Relaxed structures from a DFT study of C at the (20-21)[1-210] symmetric tilt grain boundary in hcp Ru

They can include metastable forms and reference structures, such as a clean host or a free molecule. Learned potentials proposed many of the starting structures, and made any amorphous part.

A periodic cell (CRu132), relaxed in r2SCAN with the first 18 atoms held:
133
Lattice="8.1123 0 0 -4.0562 8.8405 0 0 0 25.0707" pbc="T T T"
Ru 1.352 1.648 0
Ru 4.056 1.648 0
Ru 6.76 1.648 0
Ru -1.352 8.221 0
Ru 1.352 8.221 0
Ru 4.056 8.221 0
Ru -1.352 4.112 1.175
Ru 1.352 4.112 1.175
Ru 4.056 4.112 1.175
Ru -2.704 6.351 1.331
Ru 0 6.351 1.331
Ru 2.704 6.351 1.331
Ru -2.704 6.351 23.74
Ru 0 6.351 23.74
Ru 2.704 6.351 23.74
Ru -1.352 4.112 23.895
Ru 1.352 4.112 23.895
Ru 4.056 4.112 23.895
Ru -2.708 8.838 2.199
Ru -0.004 8.838 2.198
Ru 2.701 8.838 2.198
Ru 5.408 2.238 2.348
Ru 0 2.24 2.352
Ru 2.704 2.24 2.352
Ru -0.003 4.705 3.376
Ru 2.704 4.705 3.377
Ru 5.406 4.704 3.371
Ru -1.353 6.986 3.51
Ru 1.351 6.982 3.508
Ru 4.055 6.986 3.51
Ru -0.005 0.603 4.468
Ru 2.702 0.603 4.468
Ru 5.404 0.598 4.462
Ru 1.351 2.848 4.632
Ru 4.063 2.849 4.634
Ru 6.752 2.848 4.634
Ru -1.361 5.34 5.594
Ru 1.347 5.343 5.591
Ru 4.055 5.34 5.594
Ru -2.705 7.603 5.791
Ru -0.001 7.599 5.785
Ru 2.704 7.599 5.786
Ru 1.347 1.21 6.71
Ru 4.059 1.207 6.713
Ru 6.747 1.207 6.713
Ru -0.034 3.454 6.857
Ru 2.737 3.452 6.856
Ru 5.407 3.479 6.905
Ru -0.025 5.977 7.828
Ru 2.721 5.977 7.829
Ru -2.709 5.977 7.864
Ru -1.353 8.217 8.034
Ru 4.054 8.217 8.034
Ru 1.35 8.187 8.063
Ru 1.35 4.094 8.886
Ru -0.029 1.805 8.988
Ru 2.723 1.805 8.988
Ru 5.404 1.816 9.006
Ru -1.354 4.099 9.108
Ru 4.053 4.099 9.107
Ru -1.375 6.604 10.14
Ru 4.069 6.604 10.139
Ru 1.346 6.532 10.206
Ru 1.349 0.005 10.318
Ru 0.007 8.8 10.339
Ru 2.692 8.798 10.34
C 1.343 4.386 10.716
Ru 1.345 2.445 11.238
Ru 4.065 2.451 11.192
Ru 6.738 2.451 11.192
Ru 5.403 4.699 11.265
Ru -0.256 4.8 11.585
Ru 2.948 4.798 11.583
Ru -2.71 7.175 12.533
Ru 0.007 0.624 12.551
Ru 2.69 0.626 12.552
Ru 5.405 0.623 12.552
Ru -0.017 7.236 12.611
Ru 2.708 7.235 12.61
Ru 5.407 4.736 13.724
Ru 1.347 2.496 13.905
Ru 4.052 2.492 13.879
Ru 6.756 2.492 13.879
Ru 0.015 4.764 13.858
Ru 2.688 4.764 13.857
Ru 1.35 0.016 14.769
Ru 4.05 0.022 14.773
Ru 6.763 0.022 14.773
Ru -1.368 6.625 14.945
Ru 4.067 6.624 14.945
Ru 1.351 6.642 14.975
Ru -1.363 4.14 15.951
Ru 1.351 4.134 15.992
Ru 4.064 4.139 15.952
Ru -0.005 1.86 16.084
Ru 2.704 1.861 16.083
Ru 5.406 1.861 16.08
Ru -1.355 8.244 17.045
Ru 4.056 8.244 17.045
Ru 1.351 8.244 17.053
Ru -2.707 5.989 17.231
Ru -0.009 5.992 17.231
Ru 2.707 5.992 17.231
Ru -0.005 3.498 18.188
Ru 2.71 3.498 18.188
Ru 5.409 3.495 18.188
Ru 1.349 1.242 18.363
Ru 4.053 1.242 18.364
Ru 6.758 1.241 18.364
Ru -2.704 7.623 19.289
Ru 0 7.622 19.289
Ru 2.705 7.621 19.289
Ru -1.357 5.362 19.477
Ru 1.349 5.362 19.474
Ru 4.054 5.362 19.477
Ru 1.352 2.87 20.429
Ru 4.057 2.869 20.43
Ru 6.76 2.869 20.43
Ru -0.001 0.621 20.606
Ru 2.702 0.62 20.606
Ru 5.407 0.62 20.605
Ru -1.354 7 21.565
Ru 1.351 6.999 21.563
Ru 4.056 7 21.565
Ru -0.002 4.718 21.695
Ru 2.704 4.718 21.695
Ru 5.407 4.72 21.694
Ru -0.001 2.249 22.713
Ru 2.704 2.25 22.713
Ru 5.407 2.249 22.713
Ru 1.35 0.006 22.874
Ru 4.054 0.006 22.875
Ru 6.758 0.006 22.875

A periodic cell (Ru132), relaxed in r2SCAN with the first 18 atoms held:
132
Lattice="8.1123 0 0 -4.0562 8.8405 0 0 0 25.0707" pbc="T T T"
Ru 1.352 1.648 0
Ru 4.056 1.648 0
Ru 6.76 1.648 0
Ru -1.352 8.221 0
Ru 1.352 8.221 0
Ru 4.056 8.221 0
Ru -1.352 4.112 1.175
Ru 1.352 4.112 1.175
Ru 4.056 4.112 1.175
Ru -2.704 6.351 1.331
Ru 0 6.351 1.331
Ru 2.704 6.351 1.331
Ru -2.704 6.351 23.74
Ru 0 6.351 23.74
Ru 2.704 6.351 23.74
Ru -1.352 4.112 23.895
Ru 1.352 4.112 23.895
Ru 4.056 4.112 23.895
Ru 1.349 0.003 2.205
Ru 4.053 0.003 2.205
Ru 6.757 0.003 2.205
Ru 0 2.247 2.367
Ru 2.704 2.247 2.367
Ru 5.408 2.247 2.367
Ru -0.002 4.713 3.388
Ru 2.703 4.713 3.388
Ru 5.407 4.713 3.388
Ru -1.353 6.993 3.519
Ru 1.351 6.993 3.519
Ru 4.055 6.993 3.519
Ru -0.003 0.613 4.482
Ru 2.701 0.613 4.482
Ru 5.405 0.613 4.482
Ru 1.352 2.863 4.661
Ru 4.056 2.863 4.661
Ru 6.76 2.863 4.661
Ru -1.356 5.352 5.617
Ru 1.348 5.352 5.617
Ru 4.052 5.352 5.617
Ru -2.704 7.61 5.805
Ru 0 7.611 5.804
Ru 2.704 7.61 5.805
Ru 1.348 1.229 6.731
Ru 4.052 1.229 6.731
Ru 6.756 1.229 6.731
Ru 0.001 3.488 6.919
Ru 2.704 3.488 6.919
Ru 5.409 3.488 6.919
Ru -2.708 5.976 7.875
Ru -0.004 5.976 7.875
Ru 2.701 5.976 7.875
Ru -1.353 8.226 8.054
Ru 1.352 8.226 8.054
Ru 4.056 8.226 8.054
Ru -0.004 1.847 9.016
Ru 2.7 1.847 9.016
Ru 5.405 1.847 9.016
Ru -1.354 4.126 9.148
Ru 1.35 4.126 9.148
Ru 4.054 4.126 9.148
Ru -1.355 6.592 10.168
Ru 1.349 6.592 10.169
Ru 4.053 6.592 10.169
Ru -2.705 8.836 10.33
Ru -0.001 8.836 10.33
Ru 2.703 8.836 10.33
Ru 1.346 2.486 11.205
Ru 4.05 2.486 11.205
Ru 6.754 2.486 11.205
Ru -0.002 4.726 11.36
Ru 2.702 4.726 11.36
Ru 5.406 4.726 11.36
Ru -0.002 0.617 12.536
Ru 2.701 0.617 12.536
Ru 5.407 0.617 12.536
Ru -2.709 7.191 12.534
Ru -0.005 7.192 12.534
Ru 2.7 7.191 12.534
Ru -0.001 4.728 13.712
Ru 2.703 4.727 13.712
Ru 5.407 4.728 13.712
Ru 1.348 2.487 13.865
Ru 4.053 2.487 13.865
Ru 6.757 2.487 13.865
Ru -2.705 8.836 14.741
Ru -0.001 8.836 14.74
Ru 2.703 8.836 14.741
Ru -1.354 6.593 14.903
Ru 1.35 6.593 14.903
Ru 4.054 6.593 14.903
Ru -1.353 4.126 15.923
Ru 1.351 4.126 15.923
Ru 4.055 4.127 15.923
Ru -0.002 1.847 16.054
Ru 2.702 1.847 16.054
Ru 5.407 1.847 16.054
Ru -1.353 8.227 17.017
Ru 1.351 8.227 17.017
Ru 4.055 8.227 17.017
Ru -2.707 5.977 17.196
Ru -0.003 5.977 17.196
Ru 2.701 5.977 17.196
Ru 0.001 3.488 18.152
Ru 2.705 3.488 18.152
Ru 5.409 3.488 18.152
Ru 1.349 1.229 18.339
Ru 4.053 1.229 18.339
Ru 6.757 1.229 18.339
Ru -2.704 7.611 19.267
Ru 0.001 7.611 19.267
Ru 2.705 7.611 19.267
Ru -1.355 5.352 19.453
Ru 1.349 5.352 19.453
Ru 4.053 5.352 19.453
Ru 1.352 2.863 20.41
Ru 4.056 2.863 20.41
Ru 6.76 2.863 20.41
Ru -0.001 0.613 20.588
Ru 2.703 0.613 20.588
Ru 5.407 0.613 20.588
Ru -1.353 6.994 21.552
Ru 1.351 6.994 21.552
Ru 4.055 6.994 21.552
Ru -0.001 4.713 21.682
Ru 2.703 4.713 21.681
Ru 5.407 4.713 21.681
Ru -0.001 2.247 22.703
Ru 2.703 2.247 22.703
Ru 5.407 2.247 22.703
Ru 1.35 0.003 22.866
Ru 4.054 0.003 22.866
Ru 6.758 0.003 22.866

A slab (CRu132), relaxed in r2SCAN with the first 18 atoms held:
133
Lattice="8.1123 0 0 -4.0562 8.8405 0 0 0 36.81" pbc="T T F"
Ru -2.703 6.355 17.641
Ru 0.001 6.355 17.641
Ru 2.705 6.355 17.641
Ru -1.351 4.115 17.792
Ru 1.353 4.115 17.792
Ru 4.057 4.115 17.792
Ru 1.353 1.653 18.969
Ru 4.057 1.653 18.969
Ru 6.761 1.653 18.969
Ru -1.351 8.226 18.97
Ru 1.353 8.226 18.97
Ru 4.057 8.226 18.97
Ru -1.351 4.113 20.148
Ru 1.353 4.113 20.148
Ru 4.057 4.113 20.148
Ru -2.703 6.352 20.296
Ru 0.001 6.352 20.296
Ru 2.705 6.352 20.296
Ru 0.013 0.631 6.484
Ru 2.695 0.63 6.485
Ru 5.41 0.64 6.496
C 1.353 5.842 6.543
Ru -2.705 7.249 6.704
Ru -0.072 7.226 6.652
Ru 2.776 7.229 6.652
Ru -0.016 4.671 7.532
Ru 2.724 4.673 7.531
Ru 5.411 4.708 7.582
Ru 1.354 2.461 7.732
Ru 4.061 2.48 7.722
Ru 6.76 2.479 7.722
Ru -2.703 8.836 8.645
Ru -0.002 8.837 8.64
Ru 2.708 8.837 8.641
Ru -1.358 6.592 8.834
Ru 1.352 6.6 8.845
Ru 4.062 6.592 8.834
Ru -1.361 4.138 9.774
Ru 1.353 4.128 9.763
Ru 4.067 4.137 9.775
Ru 5.409 1.859 9.949
Ru -0.003 1.864 9.954
Ru 2.709 1.864 9.954
Ru -1.352 8.227 10.922
Ru 1.353 8.223 10.92
Ru 4.059 8.227 10.923
Ru -2.704 5.968 11.111
Ru 0.004 5.96 11.096
Ru 2.701 5.959 11.097
Ru 0.005 3.492 12.048
Ru 2.703 3.493 12.048
Ru 5.41 3.493 12.049
Ru 1.351 1.236 12.228
Ru 4.056 1.233 12.228
Ru 6.758 1.233 12.229
Ru -2.703 7.613 13.174
Ru 0.001 7.612 13.173
Ru 2.706 7.612 13.173
Ru -1.354 5.351 13.359
Ru 1.351 5.353 13.355
Ru 4.056 5.351 13.359
Ru 1.353 2.868 14.299
Ru 4.059 2.865 14.3
Ru 6.76 2.865 14.3
Ru 0 0.616 14.487
Ru 2.704 0.616 14.487
Ru 5.408 0.615 14.487
Ru -1.352 6.997 15.45
Ru 1.352 6.997 15.449
Ru 4.056 6.997 15.45
Ru 0 4.715 15.582
Ru 2.705 4.714 15.583
Ru 5.409 4.715 15.582
Ru 0.001 2.25 16.599
Ru 2.704 2.25 16.598
Ru 5.409 2.251 16.597
Ru 1.351 0.007 16.762
Ru 4.055 0.007 16.763
Ru 6.759 0.007 16.762
Ru 1.351 0.005 21.171
Ru 4.055 0.004 21.171
Ru 6.759 0.004 21.171
Ru 0 2.249 21.343
Ru 2.704 2.249 21.342
Ru 5.408 2.249 21.342
Ru 0.001 4.718 22.356
Ru 2.705 4.718 22.356
Ru 5.409 4.718 22.356
Ru -1.352 6.997 22.492
Ru 1.352 6.997 22.492
Ru 4.056 6.997 22.492
Ru -0.001 0.612 23.451
Ru 2.703 0.612 23.451
Ru 5.407 0.612 23.451
Ru 1.353 2.864 23.625
Ru 4.057 2.864 23.625
Ru 6.761 2.864 23.625
Ru -1.353 5.35 24.587
Ru 1.351 5.35 24.586
Ru 4.055 5.35 24.587
Ru -2.703 7.605 24.767
Ru 0.001 7.605 24.767
Ru 2.705 7.605 24.767
Ru 1.351 1.23 25.695
Ru 4.056 1.23 25.695
Ru 6.76 1.23 25.695
Ru 0 3.495 25.88
Ru 2.704 3.495 25.88
Ru 5.408 3.495 25.88
Ru -2.704 5.972 26.866
Ru 0 5.972 26.866
Ru 2.704 5.972 26.866
Ru -1.352 8.243 27.045
Ru 1.353 8.243 27.045
Ru 4.057 8.243 27.045
Ru -0.002 1.856 27.967
Ru 2.703 1.856 27.967
Ru 5.407 1.856 27.967
Ru -1.352 4.095 28.168
Ru 1.352 4.095 28.168
Ru 4.056 4.095 28.168
Ru -1.348 6.603 29.09
Ru 1.356 6.603 29.09
Ru 4.06 6.603 29.09
Ru -2.702 8.825 29.238
Ru 0.002 8.825 29.238
Ru 2.706 8.825 29.238
Ru 1.35 2.49 30.113
Ru 4.054 2.49 30.113
Ru 6.758 2.49 30.113
Ru 0 4.704 30.305
Ru 2.704 4.704 30.305
Ru 5.408 4.704 30.305

A slab (CRu132), relaxed in r2SCAN with the first 18 atoms held:
133
Lattice="8.1123 0 0 -4.0562 8.8405 0 0 0 36.81" pbc="T T F"
Ru -2.703 6.355 17.641
Ru 0.001 6.355 17.641
Ru 2.705 6.355 17.641
Ru -1.351 4.115 17.792
Ru 1.353 4.115 17.792
Ru 4.057 4.115 17.792
Ru 1.353 1.653 18.969
Ru 4.057 1.653 18.969
Ru 6.761 1.653 18.969
Ru -1.351 8.226 18.97
Ru 1.353 8.226 18.97
Ru 4.057 8.226 18.97
Ru -1.351 4.113 20.148
Ru 1.353 4.113 20.148
Ru 4.057 4.113 20.148
Ru -2.703 6.352 20.296
Ru 0.001 6.352 20.296
Ru 2.705 6.352 20.296
C -2.704 8.643 5.426
Ru -0.059 0.603 6.429
Ru 2.765 0.6 6.428
Ru 5.409 0.606 6.51
Ru -2.707 7.118 6.642
Ru 0.054 7.2 6.711
Ru 2.648 7.201 6.711
Ru -0.003 4.703 7.568
Ru 2.714 4.702 7.568
Ru 5.412 4.693 7.579
Ru 1.352 2.495 7.722
Ru 4.066 2.501 7.717
Ru 6.748 2.5 7.718
Ru -2.703 8.807 8.618
Ru 0.003 8.819 8.658
Ru 2.703 8.819 8.658
Ru -1.346 6.59 8.839
Ru 1.351 6.58 8.834
Ru 4.05 6.589 8.838
Ru -1.353 4.138 9.775
Ru 1.353 4.132 9.767
Ru 4.059 4.137 9.775
Ru 0.006 1.854 9.932
Ru 2.699 1.855 9.932
Ru 5.409 1.861 9.953
Ru -1.358 8.225 10.914
Ru 1.354 8.22 10.928
Ru 4.065 8.225 10.914
Ru -2.704 5.96 11.108
Ru -0.002 5.955 11.114
Ru 2.706 5.955 11.115
Ru 0.002 3.483 12.045
Ru 2.705 3.482 12.045
Ru 5.41 3.486 12.053
Ru 1.351 1.231 12.227
Ru 4.053 1.23 12.226
Ru 6.761 1.23 12.226
Ru -2.702 7.609 13.177
Ru 0.002 7.61 13.175
Ru 2.705 7.61 13.175
Ru -1.353 5.347 13.358
Ru 1.351 5.347 13.352
Ru 4.054 5.347 13.357
Ru 1.353 2.864 14.299
Ru 4.057 2.862 14.3
Ru 6.762 2.861 14.301
Ru 0.001 0.614 14.486
Ru 2.703 0.614 14.486
Ru 5.408 0.615 14.485
Ru 1.352 6.995 15.447
Ru -1.353 6.996 15.45
Ru 4.058 6.996 15.45
Ru 0 4.712 15.584
Ru 2.705 4.712 15.584
Ru 5.409 4.714 15.582
Ru 0.001 2.25 16.598
Ru 2.704 2.25 16.599
Ru 5.409 2.251 16.595
Ru 1.351 0.006 16.762
Ru 4.056 0.006 16.762
Ru 6.759 0.006 16.762
Ru 1.351 0.004 21.172
Ru 4.055 0.004 21.171
Ru 6.759 0.004 21.171
Ru 0 2.249 21.342
Ru 2.704 2.248 21.342
Ru 5.408 2.249 21.342
Ru 0 4.718 22.356
Ru 2.704 4.718 22.356
Ru 5.409 4.718 22.356
Ru -1.352 6.996 22.492
Ru 1.352 6.997 22.492
Ru 4.056 6.997 22.492
Ru -0.001 0.611 23.451
Ru 2.703 0.611 23.451
Ru 5.407 0.611 23.451
Ru 1.353 2.863 23.625
Ru 4.057 2.863 23.625
Ru 6.761 2.863 23.625
Ru -1.354 5.349 24.586
Ru 1.351 5.349 24.586
Ru 4.055 5.349 24.586
Ru -2.703 7.604 24.767
Ru 0.001 7.604 24.767
Ru 2.705 7.604 24.767
Ru 1.351 1.229 25.695
Ru 4.055 1.229 25.695
Ru 6.759 1.229 25.695
Ru 0 3.494 25.88
Ru 2.704 3.494 25.88
Ru 5.408 3.494 25.88
Ru -2.704 5.971 26.866
Ru 0 5.971 26.866
Ru 2.704 5.971 26.866
Ru -1.352 8.242 27.045
Ru 1.352 8.242 27.045
Ru 4.056 8.242 27.045
Ru -0.002 1.854 27.967
Ru 2.702 1.854 27.967
Ru 5.406 1.854 27.967
Ru -1.353 4.094 28.168
Ru 1.352 4.094 28.168
Ru 4.056 4.094 28.168
Ru -1.349 6.602 29.09
Ru 1.355 6.602 29.09
Ru 4.059 6.602 29.09
Ru -2.702 8.824 29.238
Ru 0.002 8.824 29.238
Ru 2.706 8.824 29.238
Ru 1.35 2.489 30.112
Ru 4.054 2.489 30.112
Ru 6.758 2.489 30.112
Ru 0 4.702 30.304
Ru 2.704 4.702 30.304
Ru 5.408 4.702 30.305

A slab (CRu132), relaxed in r2SCAN with the first 18 atoms held:
133
Lattice="8.1123 0 0 -4.0562 8.8405 0 0 0 36.81" pbc="T T F"
Ru -2.703 6.355 17.641
Ru 0.001 6.355 17.641
Ru 2.705 6.355 17.641
Ru -1.351 4.115 17.792
Ru 1.353 4.115 17.792
Ru 4.057 4.115 17.792
Ru 1.353 1.653 18.969
Ru 4.057 1.653 18.969
Ru 6.761 1.653 18.969
Ru -1.351 8.226 18.97
Ru 1.353 8.226 18.97
Ru 4.057 8.226 18.97
Ru -1.351 4.113 20.148
Ru 1.353 4.113 20.148
Ru 4.057 4.113 20.148
Ru -2.703 6.352 20.296
Ru 0.001 6.352 20.296
Ru 2.705 6.352 20.296
Ru 0 0.605 6.502
Ru 2.704 0.605 6.502
Ru 5.408 0.605 6.502
Ru -2.706 7.232 6.694
Ru -0.002 7.232 6.694
Ru 2.702 7.232 6.694
Ru 0.002 4.723 7.568
Ru 2.706 4.723 7.568
Ru 5.41 4.723 7.568
Ru 1.355 2.502 7.722
Ru 4.059 2.502 7.722
Ru 6.763 2.502 7.722
Ru -2.704 8.834 8.64
Ru 0 8.834 8.64
Ru 2.704 8.834 8.64
Ru -1.354 6.593 8.838
Ru 1.35 6.593 8.838
Ru 4.054 6.593 8.838
Ru -1.352 4.144 9.763
Ru 1.352 4.144 9.763
Ru 4.056 4.144 9.763
Ru 0 1.874 9.947
Ru 2.704 1.874 9.947
Ru 5.408 1.874 9.947
Ru -1.352 8.234 10.924
Ru 1.353 8.234 10.924
Ru 4.057 8.234 10.924
Ru -2.704 5.969 11.106
Ru 0 5.969 11.106
Ru 2.704 5.969 11.106
Ru 0.001 3.496 12.049
Ru 2.705 3.496 12.049
Ru 5.409 3.496 12.049
Ru 1.351 1.241 12.228
Ru 4.055 1.241 12.228
Ru 6.759 1.242 12.228
Ru -2.704 7.619 13.177
Ru 0.001 7.619 13.177
Ru 2.705 7.619 13.176
Ru -1.354 5.357 13.357
Ru 1.35 5.357 13.357
Ru 4.054 5.357 13.357
Ru 1.353 2.871 14.298
Ru 4.057 2.871 14.298
Ru 6.761 2.871 14.298
Ru 0 0.621 14.487
Ru 2.704 0.621 14.487
Ru 5.408 0.621 14.487
Ru -1.352 7.001 15.449
Ru 1.352 7.001 15.449
Ru 4.056 7.001 15.449
Ru 0.001 4.718 15.583
Ru 2.705 4.718 15.584
Ru 5.409 4.718 15.583
Ru 0 2.253 16.598
Ru 2.704 2.253 16.598
Ru 5.408 2.253 16.597
Ru 1.351 0.009 16.763
Ru 4.055 0.009 16.763
Ru 6.759 0.01 16.763
Ru 1.35 0.004 21.17
Ru 4.056 0.004 21.17
Ru 6.76 0.004 21.171
Ru -0.001 2.249 21.341
Ru 5.409 2.248 21.341
Ru 2.704 2.25 21.344
Ru 0 4.718 22.355
Ru 2.705 4.722 22.361
Ru 5.41 4.718 22.356
Ru -1.352 6.995 22.489
Ru 1.353 6.996 22.491
Ru 4.056 6.996 22.491
Ru 0 0.611 23.449
Ru 5.407 0.611 23.45
Ru 2.704 0.609 23.451
Ru 1.355 2.866 23.626
Ru 4.056 2.866 23.625
Ru 6.762 2.866 23.626
Ru 1.349 5.349 24.588
Ru 4.058 5.349 24.589
Ru -1.353 5.353 24.588
Ru -2.702 7.603 24.771
Ru 0.001 7.602 24.771
Ru 2.705 7.601 24.767
Ru 1.347 1.235 25.687
Ru 4.059 1.236 25.687
Ru 6.759 1.23 25.691
Ru -0.005 3.499 25.889
Ru 2.705 3.502 25.874
Ru 5.415 3.498 25.888
Ru -2.7 5.963 26.893
Ru -0.005 5.964 26.893
Ru 2.704 5.974 26.883
Ru 1.349 8.247 27.033
Ru 4.06 8.246 27.032
Ru -1.351 8.26 27.014
Ru 2.703 1.839 27.955
Ru -0.005 1.86 27.957
Ru 5.412 1.86 27.958
Ru -1.351 4.088 28.181
Ru 1.362 4.075 28.167
Ru 4.049 4.075 28.168
Ru 1.378 6.605 29.085
Ru 4.032 6.603 29.085
Ru -1.353 6.64 29.152
Ru -2.717 8.83 29.221
Ru 0.018 8.83 29.222
Ru 2.707 8.821 29.221
Ru 1.369 2.438 30.129
Ru 4.035 2.437 30.129
Ru 6.759 2.429 30.118
Ru 2.705 4.695 30.301
Ru 0.058 4.641 30.377
Ru 5.354 4.637 30.378
C -1.351 5.794 30.931

A slab (CRu132), relaxed in r2SCAN with the first 18 atoms held:
133
Lattice="8.1123 0 0 -4.0562 8.8405 0 0 0 36.81" pbc="T T F"
Ru -2.703 6.355 17.641
Ru 0.001 6.355 17.641
Ru 2.705 6.355 17.641
Ru -1.351 4.115 17.792
Ru 1.353 4.115 17.792
Ru 4.057 4.115 17.792
Ru 1.353 1.653 18.969
Ru 4.057 1.653 18.969
Ru 6.761 1.653 18.969
Ru -1.351 8.226 18.97
Ru 1.353 8.226 18.97
Ru 4.057 8.226 18.97
Ru -1.351 4.113 20.148
Ru 1.353 4.113 20.148
Ru 4.057 4.113 20.148
Ru -2.703 6.352 20.296
Ru 0.001 6.352 20.296
Ru 2.705 6.352 20.296
Ru 0.001 0.598 6.503
Ru 2.705 0.598 6.503
Ru 5.409 0.598 6.503
Ru -2.706 7.226 6.695
Ru -0.002 7.226 6.695
Ru 2.703 7.226 6.695
Ru 0.002 4.716 7.569
Ru 2.707 4.716 7.569
Ru 5.41 4.716 7.569
Ru 1.356 2.495 7.722
Ru 4.06 2.495 7.722
Ru 6.764 2.495 7.722
Ru -2.704 8.827 8.64
Ru 0 8.827 8.64
Ru 2.704 8.827 8.64
Ru -1.354 6.586 8.838
Ru 1.351 6.586 8.838
Ru 4.055 6.586 8.839
Ru -1.351 4.137 9.764
Ru 1.353 4.137 9.764
Ru 4.057 4.137 9.764
Ru 0 1.867 9.947
Ru 2.704 1.867 9.947
Ru 5.408 1.867 9.947
Ru -1.351 8.228 10.925
Ru 1.353 8.228 10.925
Ru 4.057 8.228 10.925
Ru -2.704 5.963 11.106
Ru 0 5.963 11.106
Ru 2.704 5.963 11.106
Ru 0.002 3.491 12.049
Ru 2.706 3.491 12.049
Ru 5.41 3.491 12.049
Ru 1.351 1.236 12.228
Ru 4.055 1.236 12.228
Ru 6.759 1.236 12.228
Ru -2.703 7.614 13.176
Ru 0.001 7.614 13.176
Ru 2.705 7.614 13.176
Ru -1.354 5.353 13.357
Ru 1.35 5.353 13.357
Ru 4.054 5.353 13.357
Ru 1.353 2.867 14.298
Ru 4.057 2.867 14.298
Ru 6.761 2.868 14.298
Ru 0 0.617 14.487
Ru 2.704 0.617 14.487
Ru 5.408 0.617 14.487
Ru -1.352 6.998 15.449
Ru 1.352 6.999 15.45
Ru 4.056 6.999 15.449
Ru 0.001 4.715 15.583
Ru 2.705 4.715 15.583
Ru 5.409 4.715 15.583
Ru 0 2.252 16.598
Ru 2.705 2.252 16.598
Ru 5.409 2.251 16.598
Ru 1.351 0.008 16.763
Ru 4.055 0.008 16.763
Ru 6.759 0.008 16.763
Ru 1.349 0.004 21.171
Ru 4.055 0.005 21.174
Ru 6.761 0.004 21.171
Ru 0 2.248 21.339
Ru 2.703 2.249 21.342
Ru 5.41 2.249 21.342
Ru 0.001 4.717 22.355
Ru 2.705 4.717 22.356
Ru 5.409 4.717 22.356
Ru -1.352 6.996 22.491
Ru 1.353 6.996 22.491
Ru 4.057 6.997 22.491
Ru -0.001 0.61 23.447
Ru 2.705 0.611 23.449
Ru 5.406 0.611 23.449
Ru 1.353 2.863 23.627
Ru 4.058 2.864 23.626
Ru 6.762 2.863 23.627
Ru 1.346 5.349 24.589
Ru 4.055 5.349 24.588
Ru -1.349 5.35 24.589
Ru -2.702 7.604 24.769
Ru 0.001 7.602 24.772
Ru 2.704 7.604 24.768
Ru 1.347 1.236 25.701
Ru 4.055 1.231 25.69
Ru 6.763 1.235 25.702
Ru 0 3.493 25.894
Ru 2.697 3.501 25.872
Ru 5.415 3.5 25.872
Ru -2.698 5.967 26.868
Ru 0 5.958 26.884
Ru 2.699 5.966 26.867
Ru -1.353 8.236 27.039
Ru 1.353 8.234 27.038
Ru 4.057 8.239 27.038
Ru 2.713 1.855 27.927
Ru 5.396 1.853 27.926
Ru 0 1.847 27.968
Ru -1.358 4.076 28.196
Ru 1.356 4.077 28.194
Ru 4.057 4.087 28.155
Ru -1.371 6.609 29.095
Ru 1.373 6.611 29.095
Ru 4.057 6.612 29.081
Ru 1.361 0.001 29.229
Ru 4.058 0.003 29.23
Ru 6.754 0 29.228
Ru 4.054 2.496 30.111
Ru 1.457 2.401 30.235
Ru 6.644 2.386 30.239
Ru 2.753 4.737 30.284
Ru 5.356 4.741 30.285
Ru 0 4.777 30.315
C -0.011 3.077 31.244
